Relaxed point defects in MgCdZn2S4 (I-42m)

Each is one defect in a periodic cell, named by the atoms that it adds and removes. Nearby atoms may have rearranged, and its site needn't be the most stable one. Unless it was free, the lattice is the bulk crystal's, which may come from another functional.

P in place of one S atom (Cd6Mg6PS23Zn12, charge +1), relaxed in r2SCAN:
48
Lattice="2.775 -8.3249 -5.6295 2.775 8.3249 -5.6295 8.3249 -2.775 5.6295" pbc="T T T"
S 4.867 -0.673 -9.512
Zn 8.283 -0.074 -8.363
Zn 5.46 2.724 -8.383
Zn 5.724 -2.646 -8.308
S 4.106 -4.047 -7.241
S 7.097 -1.471 -6.893
S 4.086 1.53 -6.904
Cd 5.469 -5.563 -5.767
Mg 8.306 2.749 -5.659
Cd 11.066 -0.031 -5.634
Cd 5.545 5.534 -5.646
Mg 8.356 -2.902 -5.452
Cd 5.586 0.027 -5.55
Mg 2.717 2.866 -5.486
S 4.123 -1.468 -4.152
S 6.85 -4.26 -4.1
S 9.718 -1.472 -4.062
S 7.005 1.468 -4.04
S 4.11 4.203 -4.049
P 3.693 -7.413 -3.864
Zn 2.805 -0.033 -2.892
Zn 8.304 -5.569 -2.807
Zn 5.488 -2.808 -2.806
Zn 8.33 -0.045 -2.823
Zn 5.518 2.806 -2.808
Zn 11.196 -2.606 -2.667
S 9.675 -9.67 -1.667
S 1.4 -1.438 -1.656
S 9.817 -4.206 -1.608
S 9.819 1.322 -1.556
S 6.891 -6.917 -1.53
S 4.165 -4.246 -1.527
S 6.876 -1.375 -1.543
S 4.182 1.316 -1.531
S 6.885 4.282 -1.536
Cd 8.118 2.562 -0.336
Cd 8.359 -2.802 -0.067
Mg 11.077 -5.562 -0.023
Mg 5.517 -0.049 -0.01
S 6.894 -4.215 1.45
S 6.884 1.391 1.443
S 9.755 -6.942 1.473
S 9.72 -1.364 1.526
S 4.159 -1.343 1.501
Zn 8.326 -5.575 2.695
Zn 5.543 -2.772 2.693
Zn 8.31 0.051 2.727
Mg 8.423 -2.671 5.166

P in place of one S atom (Cd6Mg6PS23Zn12, charge +3), loosely relaxed in r2SCAN:
48
Lattice="2.775 -8.3249 -5.6295 2.775 8.3249 -5.6295 8.3249 -2.775 5.6295" pbc="T T T"
Zn 5.56 -2.59 -8.489
Zn 5.163 3.105 -8.24
S 4.076 -3.95 -7.228
S 6.991 -1.241 -7.17
S 4.08 1.47 -7.148
Cd 5.461 5.264 -5.875
Cd 5.719 -4.986 -5.807
Mg 2.909 8.061 -5.729
Mg 8.312 -2.589 -5.617
Cd 11.141 -0.135 -5.609
Cd 5.494 0.081 -5.594
Mg 8.302 2.753 -5.618
S 7.054 -4 -4.066
S 12.514 -4.007 -4.132
S 4.107 -1.362 -4.079
S 9.628 -1.345 -4.067
S 6.943 1.476 -4.064
S 4.054 4.131 -4.068
Zn 5.878 3.215 -3.109
Zn 10.902 2.641 -2.997
Zn 8.401 -5.471 -2.81
Zn 5.522 -2.706 -2.827
Zn 11.048 -2.71 -2.833
Zn 2.553 -0.175 -2.839
Zn 8.274 0.024 -2.74
Zn 5.611 -7.984 -2.486
Zn 8.651 5.346 -2.478
S 4.271 -4.371 -1.697
S 1.217 -1.65 -1.706
S 9.754 -4.106 -1.516
S 6.812 -1.3 -1.501
S 9.692 1.346 -1.488
S 9.939 -9.763 -1.425
S 7.087 -6.779 -1.377
S 6.913 4.307 -1.42
S 3.531 1.002 -0.852
Mg 11.094 -5.422 -0.011
Cd 8.311 -2.702 -0.022
Mg 11.033 -0.015 0.03
Mg 5.569 -0.075 0.117
Cd 8.321 2.753 0.084
P 2.536 0.166 0.867
S 3.891 -1.446 1.333
S 9.717 -6.859 1.379
S 6.813 -4.141 1.457
S 9.744 -1.352 1.568
S 6.858 1.331 1.559
Zn 8.358 0.035 2.806

P in place of one S atom (Cd6Mg6PS23Zn12, charge +2, atomic moments summing to 0.5 μB), loosely relaxed in r2SCAN:
48
Lattice="2.775 -8.3249 -5.6295 2.775 8.3249 -5.6295 8.3249 -2.775 5.6295" pbc="T T T"
Zn 5.601 -2.644 -8.46
Zn 5.205 3.148 -8.175
S 4.068 -3.965 -7.22
S 7.041 -1.307 -7.206
S 4.125 1.447 -7.16
Mg 8.337 -2.663 -5.653
Cd 11.077 -0.057 -5.674
Cd 5.533 -4.979 -5.591
Cd 5.56 0.025 -5.642
Mg 2.76 2.716 -5.584
Cd 5.55 5.506 -5.63
P 4.861 -7.47 -4.876
S 12.562 -4.031 -4.116
S 9.641 -1.365 -4.102
S 4.103 -1.342 -4.076
S 6.972 1.444 -4.1
S 4.094 4.097 -4.061
S 7.056 -3.968 -4.02
Zn 5.889 3.139 -3.075
Zn 5.799 -8.371 -2.886
Zn 11.07 -2.721 -2.863
Zn 10.983 2.627 -2.917
Zn 8.378 -5.501 -2.771
Zn 5.526 -2.664 -2.776
Zn 2.543 -0.154 -2.802
Zn 8.3 0.013 -2.762
Zn 8.441 5.415 -2.748
S 9.763 -9.747 -1.554
S 6.948 -6.886 -1.555
S 4.229 -4.23 -1.57
S 1.235 -1.613 -1.588
S 9.745 -4.092 -1.518
S 6.823 -1.248 -1.475
S 9.746 1.283 -1.478
S 6.943 4.203 -1.398
S 3.507 0.945 -0.82
Mg 5.557 -5.613 -0.055
Mg 11.08 -5.412 -0.013
Cd 8.265 -2.726 0.004
Cd 8.403 2.736 0.069
Mg 5.56 -0.066 0.195
S 9.744 -6.888 1.392
S 6.886 -4.276 1.46
S 4.314 -1.597 1.569
S 9.731 -1.357 1.571
S 6.898 1.387 1.554
Zn 8.319 0.021 2.823
Mg 8.265 -2.898 5.425

P in place of one S atom (Cd16Mg16PS63Zn32, charge -1), relaxed in r2SCAN:
128
Lattice="11.0999 11.0999 0 -11.0999 11.0999 0 0 11.0999 11.259" pbc="T T T"
Cd -2.739 2.776 0.014
Mg 0.006 5.527 0.006
Mg 5.542 5.544 0.004
Cd -2.781 8.319 0.001
Cd 2.77 8.314 0.005
Cd -8.324 8.362 0.012
Mg -5.578 11.111 0.005
Mg -0.002 11.101 0.001
Mg 5.554 11.106 0.002
Cd -2.784 13.868 0.004
Cd 2.775 13.874 -0.001
Mg 0.003 16.658 0.001
Cd -2.787 19.411 0.002
Cd -8.399 13.801 0.08
S -1.356 4.232 1.538
S -4.211 6.891 1.519
S 1.339 6.892 1.524
S -6.871 9.747 1.538
S -1.346 9.758 1.515
S 4.204 9.76 1.514
P -9.795 12.405 1.513
S -4.21 12.443 1.523
S 1.342 12.444 1.518
S 6.893 12.448 1.517
S -6.88 15.323 1.514
S -1.344 15.309 1.513
S 4.205 15.31 1.513
S -4.217 17.986 1.523
S 1.344 17.997 1.516
S -1.375 20.832 1.52
Zn -2.777 5.553 2.815
Zn -5.549 8.324 2.813
Zn -0.002 8.321 2.815
Zn 5.549 8.325 2.818
Zn -2.78 11.101 2.815
Zn 2.776 11.1 2.818
Zn -8.374 11.153 2.768
Zn -11.049 13.825 2.767
Zn -5.57 13.883 2.815
Zn -0.003 13.877 2.815
Zn 5.552 13.875 2.814
Zn -8.318 16.632 2.818
Zn -2.776 16.653 2.819
Zn 2.771 16.656 2.814
Zn 0.004 19.441 2.822
Zn -2.762 22.208 2.826
S -1.434 6.989 4.119
S -4.111 9.665 4.116
S 1.431 9.671 4.114
S -6.955 12.533 4.134
S -1.431 12.533 4.116
S 4.117 12.533 4.117
S -9.667 15.243 4.131
S -4.113 15.223 4.116
S 1.429 15.219 4.114
S 6.976 15.221 4.115
S -6.978 18.089 4.119
S -1.435 18.081 4.117
S 4.119 18.078 4.117
S 1.443 20.737 4.134
S -4.122 20.766 4.116
S -1.462 23.644 4.137
Cd -0.002 11.096 5.637
Mg -8.321 13.88 5.613
Mg -2.777 13.88 5.632
Mg 2.77 13.875 5.635
Mg 8.317 13.877 5.64
Cd -5.55 16.648 5.63
Cd 5.541 16.64 5.635
Cd -0.005 16.651 5.635
Mg -8.323 19.427 5.633
Mg -2.774 19.43 5.634
Mg 2.774 19.419 5.639
Mg 8.322 19.424 5.632
Cd -5.549 22.194 5.636
Cd -0.001 22.196 5.596
Cd 5.549 22.196 5.631
Cd 0.002 27.745 5.631
S -1.438 9.666 7.146
S -4.123 12.539 7.144
S 1.427 12.531 7.146
S -1.437 15.22 7.148
S 4.113 15.216 7.15
S -9.666 18.083 7.145
S -4.12 18.085 7.149
S 6.976 18.08 7.147
S -6.984 20.768 7.149
S 1.43 23.633 7.141
S -6.981 15.223 7.154
S 1.428 18.082 7.152
S -1.432 20.771 7.154
S 4.118 20.765 7.157
S -4.121 23.631 7.151
S -1.437 26.321 7.157
Zn -2.786 11.104 8.438
Zn -5.547 13.881 8.447
Zn 8.319 16.647 8.449
Zn -8.322 16.656 8.446
Zn -2.775 16.652 8.448
Zn -11.098 19.419 8.44
Zn -5.55 19.429 8.45
Zn -0.004 19.424 8.448
Zn -2.779 22.197 8.447
Zn 2.768 22.203 8.441
Zn 0.002 24.971 8.441
Zn 0.009 13.886 8.462
Zn 2.763 16.642 8.452
Zn 5.545 19.421 8.451
Zn -8.317 22.212 8.463
Zn -5.558 24.965 8.453
S -1.364 12.443 9.709
S -4.201 15.305 9.75
S 1.357 15.316 9.737
S -6.897 18.002 9.748
S 4.205 17.993 9.742
S -9.761 20.841 9.713
S 1.344 20.858 9.749
S 6.888 20.857 9.742
S -1.343 23.545 9.746
S 4.206 23.545 9.743
S -6.887 23.561 9.736
S -4.207 26.406 9.744
S 1.344 26.408 9.745
S -1.346 29.09 9.739
S -1.342 17.993 9.75
S -4.209 20.861 9.753
Mg 11.08 22.187 11.241
Mg -5.549 16.655 11.254

P in place of one S atom (Cd16Mg16PS63Zn32, atomic moments summing to 0.5 μB), relaxed in r2SCAN:
128
Lattice="11.0999 11.0999 0 -11.0999 11.0999 0 0 11.0999 11.259" pbc="T T T"
Cd -2.778 2.794 0.018
Mg -0.012 5.541 0.008
Cd -8.303 8.323 0.016
Cd -2.781 8.316 0.001
Cd 2.763 8.316 0.006
Mg -5.559 11.093 0.008
Mg -0.002 11.099 0.004
Mg 5.55 11.108 0.007
Cd -2.773 13.864 0.005
Cd 2.776 13.874 0.003
Mg -5.578 16.622 0.019
Mg 0.007 16.655 0.006
Cd -2.747 19.447 0.034
S -1.362 4.224 1.54
S -4.212 6.89 1.519
S 1.332 6.885 1.522
S -6.878 9.743 1.541
S -1.349 9.753 1.515
S 4.203 9.757 1.514
S -4.214 12.439 1.52
S 1.342 12.445 1.518
S 6.895 12.449 1.524
S -6.96 15.242 1.495
S -1.342 15.31 1.514
S 4.208 15.312 1.516
S -4.209 17.993 1.507
S 1.347 17.999 1.522
S -1.273 20.93 1.513
P -9.732 12.47 1.648
Zn -0.007 8.319 2.816
Zn 5.548 8.322 2.81
Zn -2.778 11.098 2.815
Zn 2.774 11.1 2.815
Zn 8.337 11.124 2.828
Zn -5.572 13.858 2.818
Zn 0.001 13.878 2.814
Zn 5.551 13.881 2.818
Zn -8.344 16.627 2.818
Zn -2.777 16.651 2.811
Zn 2.782 16.657 2.818
Zn 8.314 16.658 2.82
Zn 0.023 19.438 2.826
Zn 5.559 19.416 2.819
Zn 2.763 22.166 2.848
Zn -0.036 24.966 2.848
S -1.439 6.985 4.123
S -4.112 9.663 4.117
S 1.431 9.665 4.107
S -6.967 12.514 4.143
S -1.433 12.535 4.109
S 4.12 12.534 4.111
S -9.685 15.23 4.141
S -4.132 15.219 4.093
S 1.435 15.225 4.108
S 6.977 15.225 4.119
S -6.983 18.066 4.096
S -1.433 18.096 4.096
S 4.127 18.08 4.123
S -4.107 20.765 4.093
S 1.442 20.728 4.168
S -1.47 23.642 4.17
Mg 2.775 8.314 5.615
Cd -0.005 11.091 5.622
Cd 5.567 11.099 5.613
Mg -2.787 13.878 5.616
Mg 2.775 13.879 5.626
Cd -5.555 16.641 5.628
Cd 5.552 16.649 5.64
Cd 0.002 16.665 5.612
Cd 11.082 16.653 5.648
Mg -2.774 19.429 5.626
Mg 8.322 19.425 5.641
Cd 0.001 22.196 5.63
Cd 5.557 22.175 5.649
Mg 2.772 24.971 5.629
Mg 8.303 13.896 5.661
Mg 2.797 19.405 5.663
S -4.121 12.536 7.147
S 1.427 12.532 7.136
S -6.987 15.217 7.149
S -1.447 15.24 7.118
S -9.667 18.083 7.147
S -4.122 18.085 7.136
S -6.966 20.757 7.118
S -1.434 9.669 7.156
S 4.118 15.22 7.15
S 1.427 18.078 7.154
S 6.981 18.083 7.164
S -1.436 20.766 7.152
S 4.128 20.76 7.177
S -4.124 23.629 7.153
S 1.431 23.632 7.151
S -1.441 26.327 7.174
Zn 2.797 11.093 8.405
Zn -5.553 13.879 8.446
Zn -0.011 13.902 8.406
Zn 5.554 13.88 8.444
Zn -8.324 16.65 8.446
Zn -2.78 16.657 8.44
Zn 2.778 16.654 8.443
Zn -5.547 19.425 8.442
Zn -0.004 19.424 8.448
Zn -2.776 22.197 8.447
Zn 2.773 22.2 8.449
Zn 8.316 22.201 8.442
Zn 0.002 24.975 8.449
Zn 0.001 30.519 8.442
Zn 5.558 19.42 8.478
Zn -2.779 27.756 8.473
S -1.362 12.483 9.714
S -4.207 15.312 9.74
S 1.327 15.323 9.718
S -6.89 17.995 9.738
S -1.346 17.991 9.742
S -9.719 20.841 9.716
S -4.209 20.855 9.745
S 1.341 20.857 9.747
S -6.877 23.527 9.714
S -1.341 23.541 9.743
S 4.208 23.545 9.744
S 1.345 26.41 9.747
S 4.206 17.986 9.756
S 6.908 20.861 9.765
S -4.211 26.406 9.758
S -1.339 29.107 9.76
Mg 0.022 11.125 11.14
Cd 2.692 13.787 11.187
Mg -5.55 16.653 11.256
